Relaxed structures from a DFT study of these cases:
- the reaction Ru(tmm)(CO)3 → Ru(tmm)(CO)2* + CO (Ru(tmm)(CO)3 = tricarbonyl(trimethylenemethane)ruthenium) at a full inhibitor layer of methanesulfonic acid (bound by MeSO3H + OH* → CH3SO3* + H2O; 3.4 per nm²), less one molecule per cell, on amorphous SiO2 with 4.1 OH per nm²
- the reaction O-H* + Ru(tmm)(CO)3 → O-Ru(CO)3(tmm·H)* (Ru(tmm)(CO)3 = tricarbonyl(trimethylenemethane)ruthenium) at a full inhibitor layer of methanesulfonic acid (bound by MeSO3H + OH* → CH3SO3* + H2O; 3.4 per nm²), less one molecule per cell, on amorphous SiO2 with 4.1 OH per nm²
- the reaction [CH3O3S]* + Ru(tmm)(CO)3 → [CH3O3S]Ru(tmm)(CO)2* + CO (Ru(tmm)(CO)3 = tricarbonyl(trimethylenemethane)ruthenium) at a full inhibitor layer of methanesulfonic acid (bound by MeSO3H + OH* → CH3SO3* + H2O; 3.4 per nm²), less one molecule per cell, on amorphous SiO2 with 4.1 OH per nm²
- tricarbonyl(trimethylenemethane)ruthenium adsorbed on a full inhibitor layer of methanesulfonic acid (bound by MeSO3H + OH* → CH3SO3* + H2O; 3.4 per nm²), less one molecule per cell, on amorphous SiO2 with 4.1 OH per nm²
- tricarbonyl(trimethylenemethane)ruthenium adsorbed on a full inhibitor layer of methanesulfonic acid (bound by MeSO3H + OH* → CH3SO3* + H2O; 3.4 per nm²) on amorphous SiO2 with 4.1 OH per nm²
- the reaction [CH3O3S]* + Ru(tmm)(CO)3 → [CH3O3S]Ru(tmm)(CO)2* + CO (Ru(tmm)(CO)3 = tricarbonyl(trimethylenemethane)ruthenium) at a full inhibitor layer of methanesulfonic acid (bound by MeSO3H + OH* → CH3SO3* + H2O; 3.4 per nm²) on amorphous SiO2 with 4.1 OH per nm²
- the reaction Ru(tmm)(CO)3 → Ru(tmm)(CO)2* + CO (Ru(tmm)(CO)3 = tricarbonyl(trimethylenemethane)ruthenium) at a full inhibitor layer of methanesulfonic acid (bound by MeSO3H + OH* → CH3SO3* + H2O; 3.4 per nm²) on amorphous SiO2 with 4.1 OH per nm²

They can include metastable forms and reference structures, such as a clean host or a free molecule. Learned potentials proposed many of the starting structures, and made any amorphous part.

A slab (C11H26O71RuS4Si29), relaxed in r2SCAN+rVV10 with the first 34 atoms held:
142
Lattice="12.0481 0 0 -0.1842 12.0409 0 0 0 30" pbc="T T F"
H 6.495 8.504 6
H 1.397 2.37 6.221
H 5.891 4.253 6.189
H 11.44 11.547 6.235
O 0.269 11.591 6.618
O 0.771 2.226 6.933
O 8.161 3.645 7.092
H 10.633 4.226 7.212
Si 6.606 3.958 7.436
Si 6.571 8.685 7.449
Si 0.771 0.764 7.654
O 7.192 10.182 7.744
H 2.94 4.14 7.884
Si 9.444 3.98 8.027
O 5.941 2.668 8.148
O 7.549 7.546 8.092
O 5.076 8.57 8.086
O 2.237 0.405 8.21
O 6.488 5.182 8.481
O 9.145 0.083 8.704
O 11.695 0.874 8.784
O 9.067 5.368 8.81
O 3.884 10.753 8.875
O 9.703 2.679 8.951
Si 7.654 6.183 8.968
Si 7.948 10.878 9.001
Si 3.326 0.06 9.346
Si 10.2 1.178 9.301
Si 4.285 9.267 9.312
O 8.806 9.659 9.647
O 2.968 8.441 9.835
O 6.863 11.426 10.101
O 5.329 9.28 10.562
O 2.308 11.819 10.685
Si 3.009 4.299 9.33
O 3.016 5.894 9.461
O 4.468 1.164 9.657
Si 5.355 2.514 9.657
O 4.376 3.745 9.99
O 1.797 3.609 10.158
O 7.333 6.435 10.531
Si 2.857 7.023 10.573
O 6.537 2.622 10.768
O 10.346 1.107 10.905
Si 9.201 9.475 11.215
O 1.413 6.8 11.28
O 10.684 10.016 11.475
O 11.723 3.298 11.557
O 4.139 7.025 11.582
Si 1.293 3.323 11.674
O 9.025 7.959 11.741
Si 7.101 11.476 11.716
O 9.029 3.175 11.769
Si 10.45 2.377 11.918
Si 4.973 8.4 11.915
Si 7.593 2.437 11.976
Si 7.682 7.08 11.965
Si 2.007 0.289 12.139
O 7.937 0.863 12.065
O 8.172 10.348 12.088
O 1.945 1.926 12.213
O 0.328 11.802 12.376
O 6.413 7.952 12.494
O 1.693 4.588 12.649
Si 1.168 6.136 12.74
O 5.868 11.291 12.743
Si 11.405 10.599 12.8
O 3.977 9.245 12.854
O 7.972 5.952 13.086
O 2.774 11.629 13.246
O 11.684 6.151 13.307
O 10.746 1.832 13.405
O 0.191 9.333 13.351
O 7.025 2.816 13.451
O 1.909 7.185 13.747
O 10.304 11.256 13.819
Si 3.367 10.284 13.944
H 5.167 5.685 14.016
Si 10.229 0.702 14.42
Si 1.118 8.495 14.384
Si 5.946 11.305 14.404
Si 8.567 5.627 14.543
O 9.183 4.145 14.577
O 8.722 1.106 14.818
Si 7.32 1.914 14.781
O 6.171 0.801 14.88
Si 11.312 6.494 14.863
O 2.267 9.512 14.85
O 4.56 10.69 14.931
O 9.721 6.685 14.995
O 7.214 10.501 14.982
C 4.872 5.742 15.064
H 7.066 9.554 15.139
H 3.947 6.307 15.172
H 9.606 3.886 15.425
O 0.059 7.793 15.406
O 6.318 7.902 15.354
H 4.779 4.75 15.507
O 11.863 5.158 15.681
O 7.381 5.725 15.69
O 11.124 0.846 15.797
S 6.109 6.614 15.957
O 7.166 2.909 16.083
O -0.093 10.709 16.296
H 0.989 2.851 16.489
O 2.829 0.243 16.606
H 9.152 10.809 16.584
O 10.385 3.711 16.947
S 11.268 11.798 16.922
O 2.77 7.559 17.01
S 11.553 4.552 17.112
C 0.92 3.542 17.326
C 2.872 11.443 17.347
H 1.793 4.188 17.4
O 5.851 6.538 17.359
C 9.664 11.276 17.426
S 6.592 2.52 17.525
O 5.181 2.75 17.507
C 2.955 8.535 17.592
H 9.288 0.095 17.788
H 5.885 11.02 17.77
O 7.097 1.221 17.868
H 5.927 9.178 17.91
O 0.033 0.485 17.976
O 11.498 5.597 18.079
H 0.766 2.979 18.245
H 7.031 4.723 18.197
H 9.821 10.552 18.224
C 5.543 10.124 18.273
H 8.465 3.644 18.371
C 7.39 3.742 18.5
Ru 3.324 10.086 18.625
H 4.985 0.318 19.515
H 7.099 3.53 19.528
C 1.631 10.102 19.517
C 5.136 10.22 19.64
H 4.924 8.073 19.854
C 4.478 11.441 19.991
O 0.622 10.091 20.057
C 4.545 9.034 20.18
H 4.043 11.533 20.978
H 4.113 9.071 21.172

A slab (C4H20O68S4Si29), relaxed in r2SCAN+rVV10 with the first 34 atoms held:
125
Lattice="12.0481 0 0 -0.1842 12.0409 0 0 0 27.5" pbc="T T F"
H 6.495 8.504 6
H 1.397 2.37 6.221
H 5.891 4.253 6.189
H 11.44 11.547 6.235
O 0.269 11.591 6.618
O 0.771 2.226 6.933
O 8.161 3.645 7.092
H 10.633 4.226 7.212
Si 6.606 3.958 7.436
Si 6.571 8.685 7.449
Si 0.771 0.764 7.654
O 7.192 10.182 7.743
H 2.94 4.14 7.884
Si 9.444 3.98 8.027
O 5.941 2.668 8.148
O 7.549 7.546 8.092
O 5.076 8.57 8.086
O 2.237 0.405 8.21
O 6.488 5.182 8.481
O 9.145 0.083 8.704
O 11.695 0.874 8.784
O 9.067 5.368 8.81
O 3.884 10.753 8.875
O 9.703 2.679 8.951
Si 7.654 6.183 8.968
Si 7.948 10.878 9
Si 3.326 0.06 9.347
Si 10.2 1.178 9.301
Si 4.285 9.267 9.312
O 8.806 9.659 9.647
O 2.968 8.441 9.835
O 6.863 11.426 10.101
O 5.329 9.28 10.562
O 2.308 11.819 10.685
Si 2.999 4.299 9.333
O 2.987 5.894 9.48
O 4.468 1.167 9.657
Si 5.352 2.52 9.658
O 4.374 3.753 9.985
O 1.794 3.599 10.159
O 7.331 6.439 10.527
Si 2.841 7.029 10.588
O 6.527 2.638 10.781
O 10.329 1.102 10.902
Si 9.203 9.49 11.22
O 1.402 6.807 11.315
O 10.679 10.031 11.505
O 11.73 3.281 11.556
O 4.133 7.033 11.586
Si 1.299 3.307 11.679
O 9.033 7.968 11.734
Si 7.091 11.479 11.717
O 9.028 3.179 11.764
Si 10.447 2.372 11.91
Si 4.979 8.402 11.918
Si 7.592 2.446 11.981
Si 7.695 7.086 11.953
Si 2.012 0.289 12.14
O 7.917 0.871 12.071
O 8.171 10.36 12.092
O 1.981 1.926 12.211
O 0.314 11.845 12.334
O 6.423 7.947 12.49
O 1.696 4.577 12.651
O 5.853 11.291 12.738
Si 1.152 6.112 12.766
Si 11.438 10.625 12.805
O 4.005 9.237 12.887
O 7.992 5.942 13.057
O 2.761 11.586 13.23
O 0.292 9.374 13.296
O 10.726 1.813 13.385
O 11.689 6.113 13.384
O 7.047 2.825 13.472
H 5.476 5.664 13.578
O 1.916 7.151 13.773
O 10.385 11.253 13.891
Si 3.366 10.274 13.969
Si 10.247 0.707 14.441
Si 1.146 8.499 14.353
Si 5.933 11.299 14.4
C 4.983 5.637 14.546
Si 8.588 5.664 14.525
H 4.033 6.171 14.495
O 9.271 4.211 14.599
O 8.728 1.067 14.815
Si 7.34 1.884 14.776
O 6.172 0.799 14.873
H 4.835 4.612 14.884
Si 11.282 6.547 14.919
O 2.319 9.445 14.89
O 9.687 6.782 14.953
O 7.189 10.473 14.958
O 4.536 10.734 14.956
H 7.035 9.534 15.138
O 6.162 7.837 15.351
O 0.043 7.878 15.37
H 9.555 3.942 15.496
O 0.908 11.786 15.536
O 1.124 2.208 15.6
O 7.355 5.72 15.636
S 5.972 6.47 15.744
O 11.057 0.978 15.852
O 11.706 5.305 15.92
S 0.579 0.972 16.076
O 7.189 2.848 16.11
H 2.216 4.367 16.167
H 2.336 6.17 16.262
C 2.103 5.25 16.795
O 5.462 6.181 17.046
O 9.254 3.502 17.229
S 0.425 5.317 17.335
S 8.045 2.751 17.449
H 2.722 5.178 17.688
C 0.595 0.926 17.829
O 8.141 1.387 17.856
O 0.093 4.088 17.976
O 0.167 6.562 17.983
H 1.641 0.876 18.126
H 0.06 0.035 18.15
H 0.13 1.84 18.191
H 6.854 4.65 18.165
C 6.987 3.635 18.533
H 6.038 3.105 18.581
H 7.476 3.626 19.505

A slab (C11H26O71RuS4Si29), relaxed in r2SCAN+rVV10 with the first 34 atoms held:
142
Lattice="12.0481 0 0 -0.1842 12.0409 0 0 0 30" pbc="T T F"
H 6.495 8.504 6
H 1.397 2.37 6.221
H 5.891 4.253 6.189
H 11.44 11.547 6.235
O 0.269 11.591 6.618
O 0.771 2.226 6.933
O 8.161 3.645 7.092
H 10.633 4.226 7.212
Si 6.606 3.958 7.436
Si 6.571 8.685 7.449
Si 0.771 0.764 7.654
O 7.192 10.182 7.744
H 2.94 4.14 7.884
Si 9.444 3.98 8.027
O 5.941 2.668 8.148
O 7.549 7.546 8.092
O 5.076 8.57 8.086
O 2.237 0.405 8.21
O 6.488 5.182 8.481
O 9.145 0.083 8.704
O 11.695 0.874 8.784
O 9.067 5.368 8.81
O 3.884 10.753 8.875
O 9.703 2.679 8.951
Si 7.654 6.183 8.968
Si 7.948 10.878 9.001
Si 3.326 0.06 9.346
Si 10.2 1.178 9.301
Si 4.285 9.267 9.312
O 8.806 9.659 9.647
O 2.968 8.441 9.835
O 6.863 11.426 10.101
O 5.329 9.28 10.562
O 2.308 11.819 10.685
Si 3.01 4.313 9.328
O 3.068 5.906 9.473
O 4.478 1.156 9.657
Si 5.355 2.512 9.66
O 4.358 3.726 9.995
O 1.768 3.671 10.148
O 7.316 6.456 10.513
Si 2.886 7.031 10.586
O 6.518 2.647 10.794
O 10.335 1.101 10.905
Si 9.223 9.469 11.199
O 1.432 6.8 11.275
O 10.705 10.023 11.418
O 11.712 3.294 11.558
O 4.149 7.055 11.616
Si 1.28 3.344 11.66
O 9.058 7.949 11.723
O 9.026 3.165 11.771
Si 7.106 11.442 11.751
Si 10.444 2.367 11.918
Si 7.693 7.094 11.935
Si 4.996 8.426 11.945
O 7.911 0.854 12.039
Si 7.591 2.425 11.984
Si 1.993 0.335 12.107
O 8.237 10.36 12.095
O 1.975 1.967 12.171
O 0.294 11.881 12.249
O 6.467 8.006 12.464
O 1.665 4.592 12.663
Si 1.156 6.138 12.725
Si 11.465 10.63 12.7
O 4.009 9.28 12.892
O 6.001 11.197 12.916
O 7.969 5.9 12.989
O 0.323 9.375 13.168
O 2.742 11.633 13.178
O 11.66 6.195 13.266
O 10.737 1.813 13.404
O 7.083 2.779 13.492
H 5.339 4.725 13.726
O 1.904 7.166 13.754
O 10.453 11.225 13.847
Si 3.339 10.338 13.927
Si 1.138 8.523 14.271
Si 10.267 0.663 14.416
O 9.283 4.19 14.54
Si 8.537 5.615 14.46
Si 5.94 11.255 14.601
C 4.931 4.792 14.732
H 3.888 5.11 14.692
O 8.728 0.953 14.764
Si 7.373 1.844 14.804
Si 11.231 6.615 14.782
O 2.229 9.547 14.836
O 9.632 6.754 14.889
O 5.577 7.302 14.908
O 1.223 0.717 15.028
O 6.168 0.815 14.966
O 4.407 10.862 14.972
H 5.023 3.86 15.284
O -0.029 7.953 15.268
H 9.648 3.932 15.406
O 7.297 5.663 15.542
H 8.933 9.186 15.504
O 6.899 10.37 15.483
S 5.756 6.071 15.612
O 11.806 5.379 15.735
O 10.996 0.852 15.899
O 7.421 2.864 16.103
H 9.573 10.687 16.182
S 0.489 0.759 16.257
C 9.389 9.637 16.381
H 0.074 10.464 16.368
H 10.338 9.133 16.577
O 5.428 5.991 17
H 7.978 7.502 17.031
O 3.736 8.376 16.977
C 4.745 8.903 17.025
O 10.525 3.86 17.103
C 0.397 11.238 17.058
O 0.764 1.778 17.217
S 11.328 5.052 17.209
H 1.443 11.096 17.328
H 1.304 3.9 17.442
O 5.389 2.888 17.462
Ru 6.308 9.91 17.511
S 6.798 2.671 17.562
C 8.556 9.475 17.603
C 5.169 11.46 17.682
O 10.733 6.224 17.779
C 7.858 8.264 17.789
O 4.529 0.167 17.921
H 11.811 11.262 17.942
C 0.816 4.71 17.977
H 7.216 4.941 17.979
H 1.399 5.629 17.971
O 7.296 1.438 18.097
H 8.694 11.556 18.112
H 8.636 3.887 18.348
C 7.558 4.005 18.411
C 8.301 10.595 18.417
H 7.65 7.886 18.783
H 0.591 4.4 18.996
C 5.876 9.516 19.265
H 7.212 3.915 19.44
H 8.119 10.487 19.479
O 5.593 9.277 20.349

A slab (C4H20O68S4Si29), relaxed in r2SCAN+rVV10 with the first 34 atoms held:
125
Lattice="12.0481 0 0 -0.1842 12.0409 0 0 0 27.5" pbc="T T F"
H 6.495 8.504 6
H 1.397 2.37 6.221
H 5.891 4.253 6.189
H 11.44 11.547 6.235
O 0.269 11.591 6.618
O 0.771 2.226 6.933
O 8.161 3.645 7.092
H 10.633 4.226 7.212
Si 6.606 3.958 7.436
Si 6.571 8.685 7.449
Si 0.771 0.764 7.654
O 7.192 10.182 7.743
H 2.94 4.14 7.884
Si 9.444 3.98 8.027
O 5.941 2.668 8.148
O 7.549 7.546 8.092
O 5.076 8.57 8.086
O 2.237 0.405 8.21
O 6.488 5.182 8.481
O 9.145 0.083 8.704
O 11.695 0.874 8.784
O 9.067 5.368 8.81
O 3.884 10.753 8.875
O 9.703 2.679 8.951
Si 7.654 6.183 8.968
Si 7.948 10.878 9
Si 3.326 0.06 9.347
Si 10.2 1.178 9.301
Si 4.285 9.267 9.312
O 8.806 9.659 9.647
O 2.968 8.441 9.835
O 6.863 11.426 10.101
O 5.329 9.28 10.562
O 2.308 11.819 10.685
Si 3.013 4.298 9.33
O 3.017 5.893 9.465
O 4.467 1.165 9.657
Si 5.356 2.514 9.656
O 4.381 3.746 9.99
O 1.804 3.601 10.158
O 7.331 6.433 10.53
Si 2.856 7.024 10.575
O 6.54 2.623 10.764
O 10.344 1.105 10.904
Si 9.198 9.475 11.216
O 1.411 6.799 11.278
O 11.727 3.297 11.545
O 10.684 10.003 11.484
O 4.135 7.031 11.588
Si 1.296 3.317 11.672
O 9.023 7.957 11.739
Si 7.097 11.478 11.717
O 9.032 3.178 11.759
Si 10.452 2.381 11.91
Si 4.974 8.405 11.919
Si 7.596 2.441 11.971
Si 7.681 7.079 11.963
Si 1.999 0.281 12.139
O 7.934 0.867 12.065
O 8.17 10.35 12.087
O 1.946 1.921 12.218
O 0.313 11.808 12.358
O 6.414 7.95 12.491
O 1.691 4.584 12.647
Si 1.163 6.131 12.736
O 5.861 11.294 12.741
Si 11.404 10.602 12.802
O 3.991 9.248 12.873
O 7.972 5.95 13.082
O 11.68 6.147 13.304
O 2.738 11.603 13.258
O 10.75 1.841 13.397
O 7.032 2.833 13.443
O 0.21 9.35 13.362
O 1.904 7.178 13.746
O 10.304 11.263 13.819
H 5.266 5.686 13.88
Si 3.364 10.275 13.967
Si 10.229 0.713 14.411
Si 1.122 8.493 14.389
Si 5.936 11.321 14.405
Si 8.565 5.629 14.541
O 9.188 4.149 14.576
O 8.723 1.115 14.807
Si 7.324 1.929 14.775
O 6.171 0.821 14.859
C 4.908 5.723 14.908
Si 11.308 6.489 14.861
O 2.294 9.469 14.882
O 4.542 10.73 14.946
H 3.971 6.278 14.959
O 9.719 6.69 14.991
O 7.198 10.504 14.976
H 7.037 9.562 15.149
H 4.798 4.724 15.327
O 6.301 7.897 15.337
H 9.593 3.891 15.433
O 0.064 7.784 15.407
O 11.854 5.155 15.683
O 7.379 5.731 15.685
O 11.128 0.866 15.785
S 6.075 6.593 15.897
O 7.173 2.916 16.078
O 0.002 10.759 16.197
H 0.916 2.821 16.445
H 9.248 10.727 16.485
S 11.319 11.791 16.868
O 10.347 3.744 16.961
S 11.541 4.547 17.115
C 0.88 3.493 17.299
O 5.729 6.469 17.273
C 9.733 11.192 17.345
H 1.775 4.106 17.378
S 6.577 2.488 17.51
O 5.163 2.686 17.458
H 9.135 12.021 17.721
O 7.116 1.202 17.84
O 0.058 0.461 17.948
O 11.535 5.586 18.09
H 9.907 10.452 18.125
H 0.716 2.913 18.206
H 6.938 4.697 18.208
H 8.401 3.659 18.4
C 7.321 3.724 18.51
H 7.017 3.495 19.531

A slab (C11H26O71RuS4Si29), relaxed in r2SCAN+rVV10 with the first 34 atoms held:
142
Lattice="12.0481 0 0 -0.1842 12.0409 0 0 0 30" pbc="T T F"
H 6.495 8.504 6
H 1.397 2.37 6.221
H 5.891 4.253 6.189
H 11.44 11.547 6.235
O 0.269 11.591 6.618
O 0.771 2.226 6.933
O 8.161 3.645 7.092
H 10.633 4.226 7.212
Si 6.606 3.958 7.436
Si 6.571 8.685 7.449
Si 0.771 0.764 7.654
O 7.192 10.182 7.744
H 2.94 4.14 7.884
Si 9.444 3.98 8.027
O 5.941 2.668 8.148
O 7.549 7.546 8.092
O 5.076 8.57 8.086
O 2.237 0.405 8.21
O 6.488 5.182 8.481
O 9.145 0.083 8.704
O 11.695 0.874 8.784
O 9.067 5.368 8.81
O 3.884 10.753 8.875
O 9.703 2.679 8.951
Si 7.654 6.183 8.968
Si 7.948 10.878 9.001
Si 3.326 0.06 9.346
Si 10.2 1.178 9.301
Si 4.285 9.267 9.312
O 8.806 9.659 9.647
O 2.968 8.441 9.835
O 6.863 11.426 10.101
O 5.329 9.28 10.562
O 2.308 11.819 10.685
Si 3.004 4.298 9.331
O 2.995 5.893 9.468
O 4.465 1.167 9.658
Si 5.353 2.519 9.655
O 4.374 3.75 9.986
O 1.797 3.598 10.158
O 7.323 6.442 10.527
Si 2.851 7.025 10.578
O 6.541 2.639 10.753
O 10.34 1.103 10.904
Si 9.194 9.475 11.221
O 1.414 6.811 11.302
O 10.69 9.968 11.511
O 11.73 3.288 11.561
O 4.133 7.029 11.584
O 9.038 3.184 11.75
Si 1.298 3.315 11.675
O 9.006 7.962 11.745
Si 7.099 11.493 11.711
Si 10.449 2.376 11.914
Si 4.972 8.399 11.917
Si 7.594 2.462 11.963
Si 7.673 7.071 11.967
Si 1.981 0.278 12.131
O 7.924 0.885 12.058
O 8.177 10.37 12.086
O 1.953 1.917 12.214
O 0.285 11.83 12.324
O 6.403 7.938 12.507
O 1.699 4.581 12.649
O 5.847 11.308 12.715
Si 1.176 6.127 12.754
Si 11.414 10.609 12.806
O 3.979 9.233 12.88
O 7.991 5.927 13.059
O 11.693 6.131 13.322
O 2.687 11.566 13.261
O 10.737 1.826 13.401
O 7.032 2.873 13.428
O 0.294 9.404 13.37
O 1.908 7.178 13.773
O 10.306 11.255 13.825
Si 3.361 10.269 13.966
H 5.013 6.142 14.225
Si 10.183 0.705 14.405
Si 1.137 8.496 14.409
Si 5.932 11.369 14.375
O 9.227 4.118 14.543
Si 8.572 5.586 14.516
O 6.109 0.878 14.808
O 8.671 1.109 14.759
Si 7.292 1.958 14.756
C 3.57 2.708 14.796
Si 11.299 6.482 14.868
O 7.216 10.603 14.944
O 4.545 10.759 14.916
O 9.708 6.66 14.99
O 2.344 9.435 14.96
H 7.104 9.671 15.202
O 2.823 2.002 15.259
C 4.869 6.218 15.302
H 9.611 3.872 15.412
O 0.026 7.813 15.387
O 6.821 7.959 15.389
H 4.115 6.969 15.549
O 7.358 5.609 15.635
O 11.868 5.185 15.739
H 4.618 5.252 15.738
O 10.994 0.858 15.835
S 6.361 6.763 16.046
O 0.212 10.945 15.991
O 7.213 2.892 16.095
H 9.504 10.392 16.214
H 0.875 2.87 16.772
S 11.36 11.739 16.778
O 10.294 3.808 16.985
H 2.004 6.783 17.085
C 9.905 10.809 17.137
O 5.093 3.32 17.237
S 11.456 4.647 17.18
S 6.364 2.69 17.441
C 0.789 3.632 17.543
O 6.244 6.724 17.465
C 4.826 9.598 17.483
H 1.678 4.258 17.607
Ru 2.957 9.448 17.581
O 5.954 9.771 17.637
H 9.177 11.46 17.617
H 0.234 8.476 17.657
O 6.431 1.314 17.819
C 2.636 7.232 17.847
H 10.211 10.01 17.812
C 2.833 11.317 17.841
O 12.006 0.351 17.957
O 2.987 0.4 18.072
O 11.354 5.749 18.079
H 3.525 6.678 18.126
H 7.295 4.703 18.207
C 0.914 8.869 18.402
H 0.578 3.157 18.5
H 8.355 3.283 18.524
C 7.337 3.665 18.53
C 2.019 8.083 18.815
H 0.522 9.61 19.088
H 6.882 3.552 19.513
C 2.978 8.823 19.609
H 3.899 8.331 19.899
H 2.605 9.563 20.307

A slab (C10H26O70RuS4Si29), relaxed in r2SCAN+rVV10 with the first 34 atoms held:
140
Lattice="12.0481 0 0 -0.1842 12.0409 0 0 0 30" pbc="T T F"
H 6.495 8.504 6
H 1.397 2.37 6.221
H 5.891 4.253 6.189
H 11.44 11.547 6.235
O 0.269 11.591 6.618
O 0.771 2.226 6.933
O 8.161 3.645 7.092
H 10.633 4.226 7.212
Si 6.606 3.958 7.436
Si 6.571 8.685 7.449
Si 0.771 0.764 7.654
O 7.192 10.182 7.744
H 2.94 4.14 7.884
Si 9.444 3.98 8.027
O 5.941 2.668 8.148
O 7.549 7.546 8.092
O 5.076 8.57 8.086
O 2.237 0.405 8.21
O 6.488 5.182 8.481
O 9.145 0.083 8.704
O 11.695 0.874 8.784
O 9.067 5.368 8.81
O 3.884 10.753 8.875
O 9.703 2.679 8.951
Si 7.654 6.183 8.968
Si 7.948 10.878 9.001
Si 3.326 0.06 9.346
Si 10.2 1.178 9.301
Si 4.285 9.267 9.312
O 8.806 9.659 9.647
O 2.968 8.441 9.835
O 6.863 11.426 10.101
O 5.329 9.28 10.562
O 2.308 11.819 10.685
Si 3.004 4.296 9.331
O 2.993 5.891 9.467
O 4.465 1.167 9.658
Si 5.353 2.519 9.654
O 4.376 3.751 9.986
O 1.802 3.593 10.163
O 7.321 6.441 10.527
Si 2.85 7.025 10.576
O 6.543 2.639 10.752
O 10.34 1.102 10.904
Si 9.193 9.474 11.221
O 1.413 6.812 11.298
O 10.691 9.964 11.509
O 11.732 3.284 11.562
O 4.133 7.026 11.582
Si 1.301 3.312 11.681
O 9.004 7.961 11.745
Si 7.098 11.49 11.711
O 9.04 3.181 11.752
Si 10.451 2.373 11.916
Si 4.971 8.398 11.915
Si 7.595 2.461 11.962
Si 7.671 7.07 11.968
Si 1.982 0.278 12.133
O 7.921 0.883 12.059
O 8.177 10.369 12.086
O 1.956 1.916 12.226
O 0.285 11.829 12.321
O 6.401 7.937 12.506
O 1.696 4.584 12.65
Si 1.169 6.13 12.75
O 5.843 11.304 12.71
Si 11.415 10.607 12.803
O 3.973 9.229 12.877
O 7.99 5.925 13.057
O 11.682 6.14 13.308
O 2.68 11.562 13.267
O 10.739 1.825 13.404
O 7.029 2.873 13.426
O 0.294 9.405 13.372
O 1.902 7.176 13.772
O 10.304 11.253 13.819
Si 3.358 10.263 13.966
H 4.97 6.195 14.259
Si 10.182 0.701 14.404
Si 1.133 8.493 14.411
Si 5.927 11.369 14.37
O 9.217 4.112 14.545
Si 8.565 5.581 14.517
O 6.105 0.878 14.797
O 8.67 1.106 14.755
Si 7.291 1.953 14.752
Si 11.295 6.477 14.86
O 7.213 10.606 14.939
O 4.545 10.751 14.912
O 9.704 6.651 14.996
O 2.342 9.43 14.963
H 7.102 9.674 15.198
C 4.852 6.254 15.34
H 9.612 3.866 15.41
O 0.02 7.806 15.386
O 6.832 7.964 15.384
O 7.341 5.608 15.627
H 4.114 7.01 15.617
O 11.879 5.173 15.705
O 10.995 0.844 15.834
H 4.601 5.286 15.774
O 0.162 10.899 16.022
O 7.218 2.88 16.096
S 6.367 6.777 16.054
H 9.445 10.396 16.2
H 0.92 2.83 16.517
S 11.313 11.713 16.792
O 10.333 3.769 16.957
O 5.057 3.365 17.136
S 11.525 4.568 17.135
C 9.834 10.815 17.127
H 2.044 6.773 17.172
S 6.304 2.711 17.405
C 0.855 3.509 17.365
H 1.752 4.116 17.471
O 6.276 6.744 17.475
C 4.833 9.62 17.49
Ru 2.964 9.463 17.572
O 5.961 9.793 17.647
H 9.108 11.483 17.585
H 0.252 8.459 17.666
C 2.808 11.344 17.71
O 2.927 0.444 17.826
O 6.326 1.338 17.8
H 10.111 10.018 17.816
C 2.668 7.26 17.918
O 11.951 0.316 17.979
O 11.497 5.62 18.096
H 7.256 4.708 18.194
H 3.562 6.726 18.221
H 0.659 2.937 18.271
C 0.92 8.888 18.401
C 7.259 3.672 18.523
H 8.266 3.263 18.555
C 2.033 8.136 18.852
H 0.513 9.652 19.052
H 6.768 3.577 19.49
C 2.975 8.921 19.623
H 3.9 8.453 19.942
H 2.586 9.683 20.288
